Relaxed structures from a DFT study of Sn on Ga's site in free-standing monolayer GaS

They can include metastable forms and reference structures, such as a clean host or a free molecule. Learned potentials proposed many of the starting structures, and made any amorphous part.

A slab (Ga71S72Sn, charge +2, net moment 1 μB), relaxed in r2SCAN+rVV10:
144
Lattice="21.4627 0 0 -10.7314 18.5873 0 0 0 21" pbc="T T F"
S 0.001 2.121 8.163
S 3.583 2.068 8.2
S 7.153 2.063 8.199
S 10.732 2.059 8.204
S 14.311 2.064 8.198
S 17.882 2.068 8.2
S -1.792 5.166 8.2
S 1.793 5.165 8.201
S 5.365 5.162 8.198
S 8.938 5.16 8.233
S 12.525 5.16 8.235
S 16.101 5.163 8.198
S -3.58 8.259 8.19
S 0 8.255 8.209
S 3.582 8.258 8.193
S 7.151 8.263 8.2
S 10.732 8.267 8.233
S 14.314 8.264 8.205
S -5.368 11.358 8.191
S -1.794 11.356 8.23
S 1.795 11.356 8.235
S 5.372 11.357 8.193
S 8.944 11.361 8.197
S 12.522 11.362 8.199
S -7.153 14.452 8.202
S -3.582 14.46 8.208
S 0 14.463 8.231
S 3.584 14.46 8.211
S 7.156 14.453 8.2
S 10.733 14.452 8.2
S -8.894 17.527 8.165
S 8.896 17.528 8.165
S -5.361 17.556 8.202
S -1.789 17.558 8.191
S 1.79 17.559 8.191
S 5.363 17.557 8.2
Ga 0.001 0 8.971
Ga 3.604 0.013 9.274
Ga 7.164 0.001 9.276
Ga 14.301 0.002 9.275
Ga 17.86 0.014 9.273
Ga 1.814 3.113 9.273
Ga 5.378 3.104 9.277
Ga 8.942 3.081 9.275
Ga 12.522 3.08 9.274
Ga 16.087 3.105 9.276
Ga 19.651 3.115 9.272
Ga -3.581 6.204 9.275
Ga 0 6.19 9.276
Ga 3.584 6.201 9.275
Ga 7.139 6.204 9.275
Ga 10.731 6.196 9.271
Ga 14.325 6.204 9.274
Ga -5.358 9.299 9.275
Ga -1.796 9.277 9.273
Ga 1.797 9.274 9.273
Ga 5.363 9.295 9.274
Ga 8.928 9.303 9.275
Ga 12.534 9.304 9.275
Ga -7.149 12.383 9.276
Ga -3.596 12.394 9.274
Ga -0.002 12.392 9.27
Ga 3.599 12.393 9.273
Ga 7.154 12.383 9.275
Ga 10.732 12.379 9.276
Ga -5.369 15.491 9.277
Ga -1.801 15.505 9.274
Ga 1.799 15.505 9.273
Ga 5.373 15.493 9.276
Ga 8.942 15.46 9.273
Ga 12.523 15.46 9.274
Ga 0 18.58 9.275
Sn 0.001 0 11.641
Ga 3.63 0.011 11.715
Ga 7.171 0.002 11.715
Ga 14.294 0.002 11.714
Ga 17.836 0.011 11.714
Ga 1.825 3.136 11.715
Ga 5.38 3.105 11.718
Ga 8.943 3.081 11.716
Ga 12.521 3.08 11.716
Ga 16.086 3.105 11.717
Ga 19.639 3.137 11.713
Ga -3.585 6.208 11.713
Ga 0.001 6.195 11.713
Ga 3.589 6.206 11.714
Ga 7.14 6.204 11.716
Ga 10.731 6.196 11.719
Ga 14.325 6.203 11.716
Ga -5.357 9.298 11.713
Ga -1.796 9.278 11.714
Ga 1.798 9.275 11.714
Ga 5.363 9.295 11.713
Ga 8.929 9.302 11.715
Ga 12.534 9.302 11.716
Ga -7.146 12.376 11.715
Ga -3.594 12.393 11.715
Ga -0.001 12.392 11.717
Ga 3.598 12.392 11.714
Ga 7.152 12.377 11.714
Ga 10.732 12.376 11.717
Ga 8.929 15.439 11.715
Ga 12.537 15.438 11.715
Ga -5.364 15.488 11.714
Ga -1.799 15.504 11.715
Ga 1.799 15.504 11.714
Ga 5.368 15.49 11.712
Ga 0 18.58 11.713
S 0.001 2.145 12.836
S 3.582 2.067 12.794
S 7.155 2.063 12.794
S 10.732 2.059 12.786
S 14.31 2.063 12.793
S 17.882 2.067 12.792
S -1.795 5.176 12.794
S 1.796 5.176 12.794
S 5.365 5.164 12.795
S 8.939 5.16 12.758
S 12.525 5.16 12.755
S 16.1 5.164 12.793
S -3.58 8.261 12.799
S 0.001 8.258 12.78
S 3.583 8.261 12.797
S 7.151 8.263 12.79
S 10.732 8.266 12.758
S 14.315 8.264 12.785
S -5.365 11.355 12.8
S -1.793 11.355 12.759
S 1.794 11.356 12.753
S 5.369 11.354 12.797
S 8.943 11.359 12.795
S 12.523 11.36 12.794
S -7.145 14.443 12.795
S 7.148 14.444 12.794
S -3.578 14.457 12.784
S 0.001 14.462 12.758
S 3.581 14.458 12.778
S 10.732 14.451 12.793
S -8.872 17.514 12.837
S 8.875 17.515 12.837
S -5.349 17.553 12.795
S -1.785 17.557 12.799
S 1.787 17.557 12.798
S 5.352 17.554 12.794

A slab (Ga71S72Sn, charge +1), relaxed in r2SCAN+rVV10:
144
Lattice="21.4627 0 0 -10.7314 18.5873 0 0 0 21" pbc="T T F"
S 0 2.121 8.168
S 3.584 2.069 8.197
S 7.158 2.067 8.2
S 10.731 2.066 8.199
S 14.305 2.067 8.2
S 17.88 2.069 8.202
S -1.792 5.169 8.204
S 1.792 5.168 8.204
S 5.369 5.165 8.2
S 8.945 5.164 8.199
S 12.519 5.164 8.199
S 16.094 5.166 8.2
S -3.578 8.263 8.199
S 0 8.262 8.2
S 3.579 8.263 8.197
S 7.156 8.261 8.199
S 10.732 8.26 8.2
S 14.308 8.261 8.2
S -5.364 11.357 8.2
S -1.788 11.359 8.2
S 1.789 11.359 8.199
S 5.365 11.357 8.198
S 8.944 11.356 8.201
S 12.521 11.356 8.202
S 10.732 14.449 8.2
S -7.15 14.45 8.204
S -3.576 14.456 8.201
S 0 14.457 8.2
S 3.577 14.457 8.201
S 7.152 14.451 8.205
S -8.894 17.526 8.169
S 8.895 17.527 8.168
S -5.358 17.554 8.205
S -1.786 17.554 8.198
S 1.787 17.555 8.198
S 5.359 17.555 8.203
Ga 0 0 8.977
Ga 3.609 0.015 9.27
Ga 7.171 0.004 9.276
Ga 10.732 0.002 9.275
Ga 14.293 0.005 9.275
Ga 17.854 0.013 9.272
Ga 1.818 3.117 9.271
Ga 5.383 3.107 9.275
Ga 8.949 3.103 9.275
Ga 12.514 3.103 9.275
Ga 16.078 3.109 9.276
Ga 19.647 3.119 9.273
Ga 0 6.206 9.276
Ga 3.589 6.207 9.274
Ga 7.162 6.198 9.275
Ga 10.732 6.196 9.275
Ga 14.302 6.199 9.276
Ga 17.874 6.207 9.276
Ga -1.79 9.296 9.276
Ga 1.791 9.296 9.274
Ga 5.368 9.292 9.274
Ga 8.945 9.286 9.276
Ga 12.519 9.286 9.277
Ga 16.095 9.293 9.276
Ga -3.575 12.389 9.276
Ga 0.001 12.391 9.275
Ga 3.576 12.389 9.274
Ga 7.151 12.376 9.276
Ga 10.732 12.371 9.278
Ga 14.313 12.376 9.277
Ga -5.356 15.484 9.277
Ga -1.785 15.489 9.276
Ga 1.786 15.49 9.275
Ga 5.357 15.485 9.276
Ga 8.94 15.455 9.273
Ga 12.525 15.455 9.272
Sn 0 -0.001 11.643
Ga 3.636 0.015 11.71
Ga 7.177 0.006 11.713
Ga 10.732 0.003 11.714
Ga 14.287 0.006 11.713
Ga 17.828 0.012 11.711
Ga 1.829 3.139 11.711
Ga 5.385 3.109 11.714
Ga 8.949 3.103 11.714
Ga 12.514 3.103 11.714
Ga 16.077 3.11 11.715
Ga 19.637 3.141 11.713
Ga 0 6.211 11.712
Ga 3.593 6.211 11.711
Ga 7.162 6.199 11.714
Ga 10.731 6.196 11.715
Ga 14.301 6.199 11.715
Ga 17.87 6.211 11.714
Ga -1.789 9.298 11.714
Ga 1.791 9.297 11.712
Ga 5.368 9.292 11.713
Ga 8.945 9.286 11.715
Ga 12.519 9.286 11.715
Ga 16.095 9.292 11.714
Ga -3.574 12.388 11.714
Ga 0.001 12.391 11.713
Ga 3.576 12.387 11.712
Ga 7.149 12.37 11.713
Ga 10.732 12.37 11.717
Ga 14.315 12.37 11.714
Ga 8.927 15.433 11.712
Ga 12.538 15.432 11.712
Ga -5.352 15.481 11.713
Ga -1.784 15.489 11.714
Ga 1.785 15.489 11.713
Ga 5.353 15.482 11.712
S 0.001 2.147 12.832
S 3.583 2.068 12.791
S 7.159 2.067 12.79
S 10.731 2.066 12.79
S 14.304 2.067 12.791
S 17.88 2.068 12.789
S -1.794 5.179 12.791
S 1.796 5.178 12.788
S 5.37 5.166 12.79
S 8.945 5.164 12.791
S 12.518 5.164 12.791
S 16.093 5.167 12.792
S -3.578 8.266 12.792
S 0.001 8.264 12.789
S 3.579 8.265 12.791
S 7.155 8.261 12.79
S 10.732 8.259 12.792
S 14.308 8.261 12.791
S -5.362 11.355 12.792
S -1.787 11.359 12.79
S 1.789 11.359 12.788
S 5.363 11.355 12.791
S 8.942 11.354 12.792
S 12.521 11.354 12.792
S -7.143 14.443 12.792
S 7.145 14.443 12.79
S -3.574 14.455 12.79
S 0.001 14.456 12.789
S 3.575 14.455 12.789
S 10.732 14.451 12.792
S -8.87 17.513 12.83
S 8.872 17.514 12.831
S -5.348 17.553 12.789
S -1.783 17.554 12.792
S 1.784 17.554 12.791
S 5.349 17.552 12.791

A slab (Ga71S72Sn, net moment 1 μB), relaxed in r2SCAN+rVV10:
144
Lattice="21.4627 0 0 -10.7314 18.5873 0 0 0 21" pbc="T T F"
S -8.809 17.476 7.979
S 0.008 2.102 8.187
S 3.577 2.079 8.214
S 7.168 2.068 8.203
S 10.75 2.064 8.229
S 1.791 5.171 8.24
S 5.373 5.167 8.204
S 8.955 5.161 8.215
S 12.536 5.154 8.235
S -3.57 8.247 8.237
S 14.319 8.246 8.229
S 0 8.257 8.232
S 3.577 8.267 8.208
S 7.158 8.259 8.21
S 10.74 8.251 8.215
S -5.357 11.344 8.214
S 12.524 11.345 8.203
S -1.785 11.353 8.222
S 1.789 11.36 8.222
S 5.362 11.358 8.209
S 8.943 11.35 8.204
S -7.137 14.428 8.19
S -3.563 14.449 8.2
S 10.719 14.449 8.216
S 0.008 14.457 8.222
S 3.582 14.46 8.233
S 7.151 14.455 8.245
S 8.925 17.533 8.197
S -5.332 17.554 8.19
S -1.771 17.555 8.214
S 1.806 17.556 8.238
S 17.913 2.048 8.325
S 14.332 2.061 8.257
S -1.782 5.141 8.276
S 16.112 5.145 8.256
S 5.392 17.561 8.279
Ga -10.597 18.521 9.007
Ga -8.925 15.497 9.222
Ga -7.154 18.567 9.221
Ga 7.171 0.004 9.279
Ga 1.792 3.101 9.305
Ga 5.382 3.103 9.277
Ga 8.954 3.097 9.29
Ga 12.534 3.093 9.315
Ga -3.57 6.19 9.329
Ga 0.002 6.2 9.321
Ga 3.592 6.206 9.287
Ga 7.163 6.194 9.284
Ga 10.742 6.19 9.296
Ga 14.32 6.186 9.315
Ga -5.359 9.287 9.301
Ga -1.787 9.292 9.305
Ga 1.792 9.294 9.295
Ga 5.368 9.293 9.282
Ga 8.949 9.287 9.284
Ga 12.526 9.285 9.29
Ga -3.575 12.389 9.287
Ga 0.001 12.392 9.296
Ga 3.579 12.39 9.296
Ga 7.154 12.375 9.288
Ga 10.735 12.374 9.278
Ga 14.314 12.375 9.28
Ga -5.355 15.484 9.26
Ga -1.785 15.489 9.287
Ga 1.792 15.489 9.306
Ga 5.364 15.487 9.325
Ga 8.945 15.487 9.312
Ga 0.01 18.585 9.302
Ga 3.588 18.584 9.33
Ga -1.753 3.073 9.381
Ga 16.106 3.093 9.355
Ga 7.198 18.569 9.387
Sn 21.187 0.157 11.634
Ga 3.522 0.002 11.668
Ga 7.138 0.007 11.715
Ga 5.38 3.105 11.712
Ga 8.947 3.097 11.728
Ga 3.6 6.225 11.721
Ga 7.162 6.194 11.721
Ga 10.738 6.192 11.733
Ga -5.372 9.308 11.738
Ga -1.793 9.307 11.743
Ga 1.791 9.302 11.733
Ga 5.367 9.293 11.72
Ga 8.948 9.287 11.722
Ga 12.523 9.29 11.728
Ga -3.588 12.403 11.725
Ga -0.009 12.397 11.733
Ga 3.571 12.386 11.734
Ga 7.14 12.356 11.722
Ga 10.731 12.374 11.713
Ga 14.294 12.401 11.715
Ga -5.379 15.497 11.695
Ga -1.803 15.494 11.725
Ga 1.775 15.487 11.744
Ga 12.49 15.532 11.669
Ga -0.016 18.585 11.739
Ga -1.758 3.133 11.827
Ga 12.526 3.094 11.753
Ga 16.105 3.093 11.79
Ga 1.805 3.152 11.753
Ga -3.583 6.219 11.765
Ga 0.002 6.222 11.758
Ga 14.315 6.192 11.753
Ga 5.344 15.475 11.761
Ga 8.904 15.45 11.76
Ga 7.143 18.541 11.832
Ga 3.555 18.581 11.766
S 3.589 2.059 12.763
S 7.153 2.067 12.797
S 10.727 2.063 12.813
S 14.304 2.06 12.845
S 1.823 5.216 12.81
S 5.374 5.165 12.795
S 8.946 5.162 12.802
S 12.52 5.163 12.82
S 16.1 5.17 12.845
S -3.586 8.29 12.825
S 0.002 8.288 12.821
S 3.586 8.276 12.806
S 7.157 8.259 12.793
S 10.734 8.259 12.802
S 14.308 8.266 12.813
S 5.357 11.343 12.807
S 8.945 11.35 12.796
S -5.381 11.381 12.801
S -1.801 11.375 12.808
S 1.781 11.363 12.807
S 12.519 11.358 12.797
S 3.555 14.441 12.823
S 7.125 14.4 12.813
S 10.743 14.447 12.766
S -7.187 14.488 12.753
S -3.601 14.47 12.792
S -0.02 14.46 12.808
S 1.759 17.549 12.825
S -9.011 17.592 12.764
S -5.411 17.568 12.753
S -1.816 17.557 12.801
S 17.905 2.055 12.857
S -1.794 5.224 12.856
S 5.31 17.529 12.859
S 0.068 2.265 13.008
S 8.801 17.393 13.021

A slab (Ga71S72Sn, net moment 1 μB), relaxed in r2SCAN+rVV10:
144
Lattice="21.4627 0 0 -10.7314 18.5873 0 0 0 21" pbc="T T F"
S 8.81 17.478 7.983
S -0.009 2.094 8.194
S 10.713 2.063 8.228
S 14.295 2.068 8.202
S 17.886 2.079 8.214
S -1.789 5.168 8.243
S 8.927 5.154 8.233
S 12.508 5.16 8.213
S 16.09 5.167 8.202
S 3.57 8.245 8.237
S 7.144 8.246 8.228
S -3.576 8.265 8.207
S 0.001 8.255 8.231
S 10.723 8.251 8.213
S 14.305 8.259 8.207
S 5.358 11.344 8.213
S 8.938 11.345 8.202
S -5.361 11.357 8.206
S -1.788 11.359 8.221
S 1.786 11.352 8.221
S 12.52 11.351 8.202
S 3.564 14.449 8.2
S 7.137 14.428 8.189
S 10.743 14.45 8.212
S -7.148 14.452 8.24
S -3.58 14.46 8.231
S -0.007 14.457 8.221
S -8.916 17.53 8.189
S -1.804 17.556 8.236
S 1.772 17.555 8.213
S 5.333 17.554 8.189
S 3.549 2.05 8.325
S 7.131 2.061 8.257
S 1.781 5.139 8.278
S 5.351 5.145 8.257
S -5.388 17.56 8.276
Ga 10.607 18.509 9.005
Ga 8.925 15.497 9.223
Ga 7.152 18.568 9.223
Ga 14.292 0.003 9.279
Ga 8.929 3.093 9.314
Ga 12.51 3.097 9.288
Ga 16.081 3.103 9.276
Ga 19.671 3.098 9.309
Ga -0.001 6.199 9.323
Ga 3.569 6.189 9.33
Ga 7.143 6.186 9.314
Ga 10.721 6.19 9.294
Ga 14.3 6.194 9.281
Ga 17.872 6.204 9.286
Ga -1.791 9.293 9.294
Ga 1.787 9.291 9.305
Ga 5.359 9.286 9.301
Ga 8.937 9.285 9.288
Ga 12.514 9.287 9.281
Ga 16.096 9.292 9.28
Ga -3.578 12.389 9.294
Ga 0 12.391 9.294
Ga 3.575 12.389 9.286
Ga 7.149 12.376 9.278
Ga 10.728 12.375 9.275
Ga 14.31 12.374 9.285
Ga -8.942 15.484 9.305
Ga -5.363 15.486 9.321
Ga -1.791 15.489 9.305
Ga 1.786 15.489 9.286
Ga 5.356 15.483 9.26
Ga -3.586 18.583 9.33
Ga -0.009 18.585 9.301
Ga 1.752 3.07 9.386
Ga 5.357 3.093 9.355
Ga -7.193 18.57 9.383
Sn 0.28 0.164 11.629
Ga 14.325 0.007 11.714
Ga 17.939 0.005 11.67
Ga 12.516 3.097 11.726
Ga 16.083 3.106 11.711
Ga 10.725 6.192 11.731
Ga 14.301 6.195 11.719
Ga 17.862 6.225 11.72
Ga -5.367 9.293 11.717
Ga -1.79 9.301 11.732
Ga 1.794 9.306 11.743
Ga 5.372 9.309 11.738
Ga 8.94 9.291 11.726
Ga 12.515 9.287 11.719
Ga -3.571 12.386 11.732
Ga 0.009 12.396 11.731
Ga 3.588 12.403 11.724
Ga 7.169 12.403 11.714
Ga 10.731 12.375 11.71
Ga 14.323 12.357 11.719
Ga -1.775 15.487 11.742
Ga 1.804 15.493 11.724
Ga 5.38 15.497 11.695
Ga 8.973 15.535 11.669
Ga 0.016 18.585 11.738
Ga 1.756 3.132 11.831
Ga 5.357 3.093 11.791
Ga 8.937 3.095 11.752
Ga -1.804 3.151 11.757
Ga -0.002 6.222 11.76
Ga 3.583 6.218 11.766
Ga 7.149 6.192 11.752
Ga -8.904 15.447 11.753
Ga -5.344 15.474 11.758
Ga -7.139 18.544 11.828
Ga -3.554 18.581 11.766
S 7.159 2.06 12.845
S 10.736 2.063 12.812
S 14.309 2.067 12.796
S 17.872 2.061 12.765
S -1.823 5.217 12.81
S 5.364 5.17 12.845
S 8.944 5.163 12.819
S 12.517 5.162 12.8
S 16.088 5.166 12.794
S -3.586 8.277 12.804
S -0.002 8.288 12.821
S 3.587 8.29 12.825
S 7.156 8.266 12.812
S 10.729 8.259 12.8
S 14.306 8.259 12.791
S -5.357 11.343 12.804
S -1.781 11.363 12.805
S 1.801 11.375 12.807
S 5.382 11.382 12.8
S 8.945 11.359 12.796
S 12.518 11.35 12.793
S -7.125 14.4 12.81
S -3.555 14.441 12.82
S 10.721 14.448 12.763
S 0.02 14.459 12.807
S 3.601 14.47 12.791
S 7.188 14.489 12.753
S -1.758 17.548 12.825
S 1.816 17.557 12.8
S 5.41 17.567 12.753
S 9.014 17.596 12.76
S 3.559 2.055 12.86
S 1.794 5.224 12.859
S -5.31 17.529 12.857
S -0.07 2.268 13.017
S -8.805 17.395 13.008

A slab (Ga71S72Sn, net moment 1 μB), relaxed in HSE06:
144
Lattice="21.5908 0 0 -10.7954 18.6982 0 0 0 21" pbc="T T F"
S -8.868 17.585 7.984
S 0.009 2.111 8.192
S 3.599 2.092 8.207
S 7.211 2.081 8.199
S 10.814 2.076 8.225
S 1.8 5.202 8.233
S 5.405 5.199 8.197
S 9.009 5.191 8.209
S 12.611 5.185 8.23
S -3.593 8.297 8.232
S -0.002 8.307 8.226
S 3.597 8.317 8.2
S 7.201 8.308 8.202
S 10.804 8.301 8.209
S 14.404 8.295 8.225
S -5.391 11.413 8.21
S -1.798 11.422 8.218
S 1.797 11.428 8.216
S 5.392 11.426 8.201
S 8.996 11.418 8.198
S 12.599 11.413 8.199
S -7.182 14.517 8.187
S -3.587 14.537 8.198
S 0.005 14.545 8.218
S 3.601 14.547 8.227
S 7.192 14.54 8.236
S 10.783 14.535 8.209
S 8.977 17.637 8.196
S -5.367 17.659 8.187
S -1.784 17.661 8.21
S 1.815 17.662 8.233
S 14.417 2.074 8.254
S 18.02 2.061 8.318
S -1.793 5.171 8.273
S 16.208 5.176 8.254
S 5.423 17.666 8.275
Ga -10.668 18.631 9.006
Ga -8.981 15.59 9.212
Ga -5.389 15.577 9.25
Ga -7.197 18.681 9.211
Ga 7.212 0.004 9.267
Ga 1.806 3.122 9.292
Ga 5.414 3.123 9.263
Ga 9.007 3.116 9.277
Ga 12.609 3.111 9.303
Ga 16.203 3.111 9.343
Ga -3.591 6.227 9.317
Ga 0.002 6.237 9.308
Ga 3.612 6.244 9.271
Ga 7.205 6.231 9.268
Ga 10.806 6.227 9.282
Ga 14.405 6.223 9.303
Ga -5.392 9.343 9.289
Ga -1.799 9.348 9.292
Ga 1.801 9.35 9.28
Ga 5.399 9.349 9.265
Ga 9.002 9.343 9.268
Ga 12.601 9.34 9.277
Ga 7.195 12.449 9.272
Ga 10.798 12.448 9.264
Ga -3.598 12.464 9.275
Ga -0.001 12.467 9.282
Ga 3.599 12.464 9.28
Ga 14.398 12.451 9.268
Ga -1.798 15.582 9.275
Ga 1.801 15.582 9.292
Ga 5.395 15.579 9.31
Ga 8.996 15.575 9.296
Ga 0.009 18.696 9.289
Ga 3.608 18.695 9.318
Ga -1.766 3.091 9.371
Ga 7.238 18.682 9.374
Ga 3.542 0.008 11.681
Ga 7.179 0.008 11.727
Sn 21.314 0.159 11.654
Ga 5.412 3.126 11.722
Ga 9 3.116 11.739
Ga 7.205 6.232 11.73
Ga 10.802 6.229 11.743
Ga 3.622 6.265 11.729
Ga 5.399 9.348 11.727
Ga 9.001 9.342 11.73
Ga 12.597 9.346 11.739
Ga 1.8 9.358 11.742
Ga 7.181 12.429 11.73
Ga 10.794 12.448 11.723
Ga -3.611 12.478 11.737
Ga -0.01 12.471 11.743
Ga 3.591 12.46 11.742
Ga 14.378 12.476 11.727
Ga -5.415 15.592 11.709
Ga -1.816 15.587 11.737
Ga 12.56 15.625 11.682
Ga -1.768 3.148 11.84
Ga 12.601 3.113 11.765
Ga 16.203 3.11 11.803
Ga 1.82 3.177 11.763
Ga 14.4 6.229 11.765
Ga -3.604 6.255 11.777
Ga 0.003 6.26 11.768
Ga -5.404 9.364 11.751
Ga -1.805 9.363 11.754
Ga 8.954 15.535 11.768
Ga 1.785 15.58 11.754
Ga 5.375 15.565 11.77
Ga -0.016 18.696 11.751
Ga 3.577 18.691 11.778
Ga 7.187 18.653 11.842
S 3.611 2.076 12.769
S 7.196 2.08 12.799
S 10.79 2.076 12.816
S 14.39 2.071 12.849
S 5.406 5.198 12.795
S 8.999 5.193 12.803
S 12.594 5.194 12.823
S 16.196 5.201 12.848
S 1.835 5.252 12.813
S -3.607 8.339 12.828
S 0.002 8.338 12.823
S 3.608 8.327 12.806
S 7.199 8.309 12.793
S 10.797 8.308 12.803
S 14.393 8.315 12.816
S -5.414 11.449 12.804
S -1.813 11.443 12.81
S 1.79 11.432 12.808
S 5.387 11.41 12.806
S 8.996 11.416 12.796
S 12.592 11.426 12.8
S -0.021 14.546 12.81
S 3.575 14.527 12.824
S 7.164 14.482 12.815
S 10.804 14.532 12.77
S -7.233 14.576 12.758
S -3.624 14.558 12.796
S -9.072 17.702 12.763
S -5.445 17.675 12.758
S -1.827 17.662 12.804
S 1.77 17.653 12.828
S 18.012 2.066 12.865
S -1.802 5.253 12.857
S 5.345 17.633 12.859
S 0.075 2.284 13.008
S 8.852 17.49 13.016

A slab (Ga71S72Sn, charge -1), relaxed in r2SCAN+rVV10:
144
Lattice="21.4627 0 0 -10.7314 18.5873 0 0 0 21" pbc="T T F"
S -8.724 17.424 7.835
S 0.01 2.081 8.241
S 3.569 2.08 8.246
S 7.175 2.068 8.223
S 5.374 5.167 8.226
S 8.961 5.159 8.245
S 10.744 8.248 8.247
S 3.577 8.27 8.236
S 7.16 8.259 8.239
S -5.351 11.334 8.243
S 12.527 11.34 8.228
S 5.362 11.36 8.24
S 8.944 11.351 8.233
S -7.123 14.408 8.202
S -3.551 14.442 8.219
S -5.306 17.55 8.198
S -1.758 17.554 8.242
S 10.761 2.061 8.267
S 14.349 2.056 8.316
S -1.778 5.129 8.336
S 12.545 5.148 8.277
S 16.124 5.132 8.315
S 1.788 5.175 8.283
S -3.566 8.238 8.282
S 14.326 8.238 8.268
S 0 8.255 8.274
S -1.781 11.349 8.257
S 1.791 11.36 8.259
S 0.015 14.457 8.258
S 3.587 14.463 8.28
S 7.152 14.459 8.298
S 10.712 14.455 8.256
S 8.958 17.546 8.271
S 1.818 17.557 8.284
S 5.409 17.563 8.344
S 17.934 2.033 8.428
Ga -10.431 18.445 9.119
Ga -8.91 15.544 9.202
Ga -7.185 18.529 9.197
Ga 7.173 0 9.3
Ga 1.767 3.088 9.349
Ga 5.375 3.093 9.295
Ga 8.954 3.091 9.317
Ga 3.59 6.204 9.314
Ga 7.16 6.19 9.308
Ga 10.747 6.187 9.328
Ga -5.353 9.284 9.339
Ga -1.784 9.288 9.345
Ga 1.793 9.292 9.33
Ga 5.367 9.295 9.31
Ga 8.951 9.291 9.311
Ga 12.531 9.287 9.32
Ga -7.146 12.375 9.304
Ga -3.574 12.389 9.314
Ga 0.002 12.391 9.33
Ga 3.583 12.391 9.334
Ga 7.156 12.38 9.322
Ga 10.74 12.385 9.304
Ga -5.352 15.482 9.268
Ga -1.784 15.488 9.314
Ga 1.797 15.489 9.348
Ga 0.017 18.581 9.338
Ga 12.547 3.085 9.359
Ga 16.127 3.08 9.428
Ga -3.554 6.178 9.384
Ga 0 6.192 9.37
Ga 14.332 6.179 9.359
Ga 5.371 15.494 9.381
Ga 8.948 15.517 9.371
Ga 3.609 18.575 9.387
Ga -1.71 3.04 9.473
Ga 7.252 18.548 9.488
Sn 21.008 0.259 11.64
Ga 7.112 0.007 11.732
Ga 5.37 3.099 11.726
Ga 3.601 6.233 11.745
Ga 7.159 6.19 11.745
Ga 5.365 9.293 11.746
Ga 8.95 9.291 11.748
Ga 10.732 12.386 11.735
Ga 14.282 12.421 11.736
Ga -5.396 15.507 11.702
Ga -9.002 15.612 11.66
Ga -7.296 18.572 11.653
Ga 8.942 3.091 11.754
Ga 12.532 3.087 11.796
Ga 1.781 3.156 11.8
Ga -3.573 6.222 11.819
Ga 0.001 6.224 11.809
Ga 10.74 6.19 11.764
Ga 14.323 6.19 11.796
Ga -5.374 9.319 11.774
Ga -1.795 9.311 11.783
Ga 1.79 9.303 11.768
Ga 12.525 9.296 11.757
Ga -3.596 12.411 11.752
Ga -0.014 12.399 11.767
Ga 3.57 12.385 11.771
Ga 7.133 12.351 11.753
Ga -1.815 15.496 11.751
Ga 1.77 15.486 11.785
Ga 5.341 15.474 11.819
Ga 8.888 15.47 11.824
Ga -0.027 18.581 11.773
Ga 3.558 18.57 11.822
Ga -1.722 3.128 11.919
Ga 16.122 3.083 11.86
Ga 7.167 18.508 11.935
S -7.212 14.513 12.745
S -5.446 17.577 12.743
S 3.588 2.046 12.757
S 7.147 2.066 12.818
S 10.72 2.062 12.845
S 1.84 5.241 12.844
S 5.374 5.162 12.815
S 8.945 5.16 12.826
S 3.591 8.282 12.837
S 7.158 8.257 12.815
S 10.735 8.259 12.828
S 14.307 8.27 12.846
S 5.352 11.333 12.841
S 8.947 11.348 12.822
S -5.39 11.396 12.828
S -1.809 11.384 12.84
S 1.775 11.365 12.841
S 12.517 11.361 12.824
S -3.615 14.479 12.812
S -0.033 14.461 12.84
S 10.756 14.452 12.77
S -9.083 17.632 12.779
S -1.836 17.558 12.825
S 14.299 2.055 12.899
S 17.91 2.053 12.93
S 12.519 5.163 12.857
S 16.102 5.176 12.898
S -1.794 5.256 12.927
S -3.592 8.306 12.866
S 0.003 8.302 12.861
S 3.541 14.432 12.866
S 7.11 14.37 12.856
S 1.74 17.545 12.867
S 5.279 17.513 12.937
S 0.105 2.342 13.133
S 8.747 17.32 13.165
